Relaxed surfaces of CoFe3 (Fm-3m)

Miller indices refer to the conventional cell with roughly a = 5.7 Å. A slab's termination, or an adsorbate's site, needn't be the most stable one. Unless it was free, the lattice is the bulk crystal's, which may come from another functional.

A (110) slab (6 Co and 18 Fe atoms, net moment 60 μB), relaxed in r2SCAN:
24
Lattice="4.0139 0 0 0 5.6765 0 0 0 24.1747" pbc="T T F"
Fe 0 2.838 6.958
Fe 2.007 1.384 7.094
Fe 2.007 4.293 7.094
Co 0 0 7.181
Fe 2.007 0 9.087
Fe 0 1.439 9.071
Co 2.007 2.838 9.058
Fe 0 4.238 9.071
Co 0 0 11.082
Fe 2.007 1.42 11.091
Fe 0 2.838 11.087
Fe 2.007 4.257 11.091
Fe 2.007 0 13.088
Fe 0 1.419 13.084
Co 2.007 2.838 13.093
Fe 0 4.258 13.084
Co 0 0 15.116
Fe 2.007 1.4 15.104
Fe 0 2.838 15.088
Fe 2.007 4.277 15.104
Co 2.007 2.838 16.994
Fe 0 1.454 17.08
Fe 0 4.222 17.08
Fe 2.007 0 17.217

A (111) slab (4 Co and 12 Fe atoms, net moment 40 μB), relaxed in r2SCAN with the first 6 atoms held:
16
Lattice="4.0139 0 0 -2.0069 3.4761 0 0 0 26.43" pbc="T T F"
Fe 0 0 11.167
Co 0 2.317 11.986
Fe 2.007 1.159 12.805
Fe 0 0 13.625
Fe 0 2.317 14.444
Co 2.007 1.159 15.263
Fe 0 2.317 7.172
Fe 2.007 1.159 7.992
Co 0 0 8.637
Fe 0 2.317 9.522
Fe 2.007 1.159 10.354
Fe 0 0 16.075
Fe 0 2.317 16.907
Fe 2.007 1.159 17.838
Co 0 0 18.456
Fe 0 2.317 19.225

A (100) slab (4 Co and 12 Fe atoms, net moment 41.4 μB), relaxed in r2SCAN with the first 8 atoms held:
16
Lattice="4.0139 0 0 0 4.0139 0 0 0 24.0739" pbc="T T F"
Co 0 0 9.908
Fe 2.007 2.007 9.908
Fe 2.007 0 11.327
Fe 0 2.007 11.327
Fe 0 0 12.746
Co 2.007 2.007 12.746
Fe 2.007 0 14.166
Fe 0 2.007 14.166
Fe 0 0 6.915
Co 2.007 2.007 7.175
Fe 2.007 0 8.458
Fe 0 2.007 8.458
Co 0 0 15.637
Fe 2.007 2.007 15.641
Fe 2.007 0 16.971
Fe 0 2.007 16.971

A (331) slab (16 Co and 48 Fe atoms, net moment 161.7 μB), relaxed in r2SCAN:
64
Lattice="4.0139 0 0 0 17.4961 0 0 0 24.5582" pbc="T T F"
Fe 0 2.712 7.192
Fe 2.007 1.242 7.449
Fe 0 10.118 7.528
Co 2.007 8.727 7.835
Co 0 17.47 7.838
Fe 0 7.396 8.056
Fe 2.007 16.095 8.08
Fe 2.007 5.961 8.252
Fe 0 14.679 8.267
Fe 2.007 13.306 8.681
Fe 0 4.644 8.761
Co 2.007 3.253 8.944
Co 0 12.01 9.075
Fe 2.007 10.65 9.255
Fe 0 1.848 9.354
Fe 2.007 0.446 9.693
Fe 0 9.226 9.675
Fe 2.007 7.827 9.993
Fe 0 16.544 10.009
Co 0 6.458 10.311
Co 2.007 15.173 10.308
Fe 2.007 5.079 10.633
Fe 0 13.819 10.645
Fe 0 3.689 10.976
Fe 2.007 12.435 10.96
Fe 2.007 2.301 11.296
Fe 0 11.049 11.314
Co 0 0.914 11.646
Co 2.007 9.671 11.62
Fe 0 8.298 11.96
Fe 2.007 17.022 11.964
Fe 2.007 6.912 12.27
Fe 0 15.649 12.288
Fe 0 5.539 12.594
Fe 2.007 14.262 12.598
Co 2.007 4.15 12.913
Co 0 12.889 12.938
Fe 2.007 11.512 13.244
Fe 0 2.763 13.262
Fe 2.007 1.376 13.582
Fe 0 10.126 13.598
Fe 2.007 8.741 13.913
Fe 0 17.482 13.926
Co 0 7.387 14.25
Co 2.007 16.103 14.247
Fe 2.007 6.017 14.55
Fe 0 14.734 14.565
Fe 0 4.618 14.865
Fe 2.007 13.335 14.883
Fe 2.007 3.217 15.204
Fe 0 11.911 15.304
Co 2.007 10.551 15.483
Co 0 1.811 15.614
Fe 2.007 0.42 15.797
Fe 0 9.255 15.877
Fe 2.007 7.881 16.292
Fe 0 16.6 16.306
Fe 0 6.466 16.478
Fe 2.007 15.165 16.503
Co 2.007 5.091 16.72
Co 0 13.833 16.723
Fe 2.007 12.443 17.03
Fe 0 3.823 17.11
Fe 2.007 2.353 17.366

A (210) slab (18 Co and 54 Fe atoms, net moment 182.9 μB), relaxed in r2SCAN:
72
Lattice="5.6765 0 0 0 12.693 0 0 0 25.5637" pbc="T T F"
Fe 2.838 4.052 7.109
Co 0 3.833 7.227
Fe 1.422 1.971 7.745
Fe 4.254 1.971 7.745
Fe 1.422 8.263 7.789
Fe 4.254 8.263 7.789
Fe 0 6.301 8.194
Fe 2.838 12.689 8.226
Co 0 0.077 8.41
Co 2.838 6.361 8.368
Fe 1.394 10.81 8.92
Fe 4.283 10.81 8.92
Fe 1.428 4.457 9.008
Fe 4.249 4.457 9.008
Fe 0 2.538 9.637
Co 2.838 2.541 9.62
Co 0 8.885 9.582
Fe 2.838 8.905 9.578
Fe 1.433 0.629 10.235
Fe 4.243 0.629 10.235
Fe 1.414 6.975 10.235
Fe 4.263 6.975 10.235
Co 2.838 11.423 10.841
Co 0 5.081 10.892
Fe 2.838 5.078 10.902
Fe 0 11.418 10.852
Fe 1.418 3.175 11.533
Fe 4.258 3.175 11.533
Fe 1.422 9.528 11.511
Fe 4.255 9.528 11.511
Fe 0 7.623 12.13
Co 2.838 7.62 12.125
Co 0 1.262 12.151
Fe 2.838 1.267 12.155
Fe 1.418 5.712 12.782
Fe 4.259 5.712 12.782
Fe 1.42 12.058 12.782
Fe 4.257 12.058 12.782
Fe 0 3.801 13.434
Co 2.838 3.804 13.438
Co 0 10.162 13.412
Fe 2.838 10.157 13.408
Fe 1.418 8.249 14.031
Fe 4.258 8.249 14.031
Fe 1.422 1.896 14.052
Fe 4.255 1.896 14.052
Fe 0 0.006 14.712
Co 2.838 0.001 14.722
Co 0 6.342 14.672
Fe 2.838 6.346 14.662
Fe 1.414 4.448 15.328
Fe 4.263 4.448 15.328
Fe 1.433 10.794 15.328
Fe 4.243 10.794 15.328
Fe 0 8.886 15.926
Co 2.838 8.882 15.944
Co 0 2.538 15.982
Fe 2.838 2.519 15.986
Fe 1.394 0.614 16.643
Fe 4.283 0.614 16.643
Fe 1.428 6.967 16.555
Fe 4.249 6.967 16.555
Co 2.838 5.063 17.195
Co 0 11.347 17.154
Fe 2.838 11.428 17.337
Fe 0 5.122 17.37
Fe 1.422 3.161 17.775
Fe 4.254 3.161 17.775
Fe 1.422 9.453 17.819
Fe 4.254 9.453 17.819
Co 0 7.591 18.337
Fe 2.838 7.372 18.455

A (211) slab (9 Co and 27 Fe atoms, net moment 91.8 μB), relaxed in r2SCAN:
36
Lattice="4.0139 0 0 0 9.832 0 0 0 23.4097" pbc="T T F"
Fe 2.007 5.066 7.047
Fe 2.007 2.569 7.125
Fe 2.007 7.528 7.114
Co 2.007 0.111 7.253
Fe 0 1.617 8.155
Fe 0 4.083 8.186
Co 0 6.527 8.178
Fe 0 8.975 8.181
Fe 2.007 0.835 9.413
Co 2.007 3.285 9.377
Fe 2.007 5.732 9.377
Fe 2.007 8.193 9.373
Fe 0 2.458 10.543
Fe 0 4.916 10.534
Fe 0 7.373 10.542
Co 0 9.83 10.548
Fe 2.007 1.639 11.705
Fe 2.007 4.098 11.704
Co 2.007 6.555 11.705
Fe 2.007 9.011 11.706
Fe 0 0.819 12.866
Co 0 3.279 12.862
Fe 0 5.737 12.868
Fe 0 8.194 12.876
Fe 2.007 2.442 13.997
Fe 2.007 4.916 14.037
Fe 2.007 7.378 14.032
Co 2.007 9.825 14.033
Fe 0 4.134 15.229
Co 0 6.582 15.232
Fe 0 9.027 15.224
Fe 0 1.661 15.254
Co 2.007 3.166 16.156
Fe 2.007 0.709 16.285
Fe 2.007 5.581 16.295
Fe 2.007 8.043 16.363
